Relaxed surfaces of PtZnTb2 (Fm-3m)

Miller indices refer to the conventional cell with roughly a = 7.0 Å. A slab's termination, or an adsorbate's site, needn't be the most stable one. Unless it was free, the lattice is the bulk crystal's, which may come from another functional.

A (110) slab (6 Pt, 12 Tb and 6 Zn atoms), relaxed in r2SCAN:
24
Lattice="4.971 0 0 0 7.03 0 0 0 27.8074" pbc="T T F"
Tb 2.485 1.734 7.564
Tb 2.485 5.296 7.564
Zn 0 3.515 7.653
Pt 0 0 8.113
Pt 2.485 3.515 9.779
Zn 2.485 0 9.932
Tb 0 1.801 10.215
Tb 0 5.229 10.215
Tb 2.485 1.751 12.589
Tb 2.485 5.279 12.589
Zn 0 3.515 12.828
Pt 0 0 12.886
Pt 2.485 3.515 14.921
Zn 2.485 0 14.98
Tb 0 1.764 15.218
Tb 0 5.266 15.218
Tb 2.485 1.714 17.592
Tb 2.485 5.316 17.592
Zn 0 3.515 17.875
Pt 0 0 18.029
Pt 2.485 3.515 19.695
Zn 2.485 0 20.155
Tb 0 1.781 20.243
Tb 0 5.249 20.243

A (111) slab (8 Pt, 16 Tb and 8 Zn atoms), relaxed in r2SCAN:
32
Lattice="4.971 0 0 0 8.6099 0 0 0 31.6151" pbc="T T F"
Zn 0 2.928 7.762
Tb 2.485 1.38 8.674
Tb 0 5.794 8.746
Pt 0 0.002 9.899
Pt 2.485 4.307 9.857
Tb 0 2.874 10.717
Tb 2.485 7.17 10.746
Zn 2.485 1.436 11.62
Zn 0 5.74 11.68
Tb 0 0.002 12.787
Tb 2.485 4.302 12.769
Pt 0 2.877 13.829
Pt 2.485 7.166 13.797
Tb 2.485 1.436 14.779
Tb 0 5.738 14.786
Zn 0 0.004 15.824
Zn 2.485 4.301 15.791
Tb 0 2.869 16.836
Tb 2.485 7.177 16.829
Pt 2.485 1.428 17.786
Pt 0 5.749 17.818
Tb 0 0.003 18.846
Tb 2.485 4.303 18.828
Zn 2.485 7.175 19.935
Zn 0 2.869 19.995
Tb 2.485 1.431 20.898
Tb 0 5.745 20.869
Pt 2.485 4.303 21.716
Pt 0 8.608 21.758
Tb 0 2.925 22.941
Tb 2.485 7.121 22.869
Zn 2.485 1.377 23.853

A (331) slab (14 Pt, 28 Tb and 14 Zn atoms), relaxed in r2SCAN with the first 22 atoms held:
56
Lattice="9.9419 0 0 2.4855 10.8339 0 0 0 26.6695" pbc="T T F"
Tb 2.485 9.694 11.319
Tb 7.456 9.694 11.319
Pt 4.971 7.983 11.722
Pt 9.942 7.983 11.722
Tb 2.485 6.272 12.125
Tb 7.456 6.272 12.125
Zn 4.971 4.562 12.528
Zn 9.942 4.562 12.528
Tb 2.485 2.851 12.932
Tb 7.456 2.851 12.932
Pt 4.971 1.14 13.335
Pt 9.942 1.14 13.335
Tb 4.971 10.264 13.738
Tb 9.942 10.264 13.738
Zn 2.485 8.553 14.141
Zn 7.456 8.553 14.141
Tb 4.971 6.842 14.544
Tb 9.942 6.842 14.544
Pt 2.485 5.132 14.948
Pt 7.456 5.132 14.948
Tb 4.971 3.421 15.351
Tb 9.942 3.421 15.351
Zn 4.976 3.269 7.758
Tb 2.371 1.86 8.184
Tb 7.576 1.855 8.183
Pt 4.975 0.238 8.869
Pt 9.945 0.172 8.861
Tb 4.985 9.211 8.851
Tb 9.928 9.205 8.854
Zn 2.474 7.431 9.215
Zn 7.464 7.39 9.202
Tb 9.949 5.624 9.667
Tb 4.959 5.688 9.66
Pt 2.458 3.92 10.283
Pt 7.484 3.922 10.28
Tb 9.941 2.303 10.639
Tb 4.972 2.356 10.569
Zn 2.508 0.568 10.802
Zn 7.433 0.57 10.802
Zn 2.463 1.713 15.868
Zn 7.48 1.711 15.868
Tb 7.457 10.811 16.031
Tb 2.484 10.759 16.101
Pt 4.998 9.195 16.386
Pt 9.914 9.193 16.389
Tb 2.497 7.427 17.01
Tb 7.449 7.491 17.003
Zn 4.982 5.684 17.454
Zn 9.934 5.725 17.467
Pt 9.938 2.043 17.8
Pt 4.968 2.109 17.808
Tb 2.472 3.904 17.819
Tb 7.471 3.91 17.816
Tb 2.6 0.421 18.485
Tb 7.337 0.426 18.487
Zn 2.48 9.845 18.912

A (211) slab (8 Pt, 16 Tb and 8 Zn atoms), relaxed in r2SCAN:
32
Lattice="4.971 0 0 0 12.1763 0 0 0 25.4249" pbc="T T F"
Zn 0 1.729 7.49
Tb 0 10.745 7.554
Tb 0 4.81 7.732
Pt 0 7.789 8.149
Tb 2.485 1.034 8.976
Zn 2.485 10.211 9.02
Tb 2.485 7.072 9.118
Pt 2.485 4.174 9.35
Pt 0 11.919 10.075
Zn 0 5.849 10.43
Tb 0 2.864 10.55
Tb 0 9.043 10.618
Tb 2.485 11.254 11.843
Zn 2.485 2.092 11.997
Tb 2.485 5.123 12.036
Pt 2.485 8.241 12.129
Pt 0 3.935 13.296
Tb 0 7.053 13.389
Zn 0 10.084 13.428
Tb 0 0.922 13.582
Tb 2.485 3.133 14.807
Tb 2.485 9.312 14.875
Zn 2.485 6.327 14.995
Pt 2.485 0.258 15.35
Pt 0 8.002 16.075
Tb 0 5.105 16.307
Zn 0 1.965 16.405
Tb 0 11.142 16.449
Pt 2.485 4.387 17.276
Tb 2.485 7.367 17.693
Tb 2.485 1.431 17.871
Zn 2.485 10.447 17.935
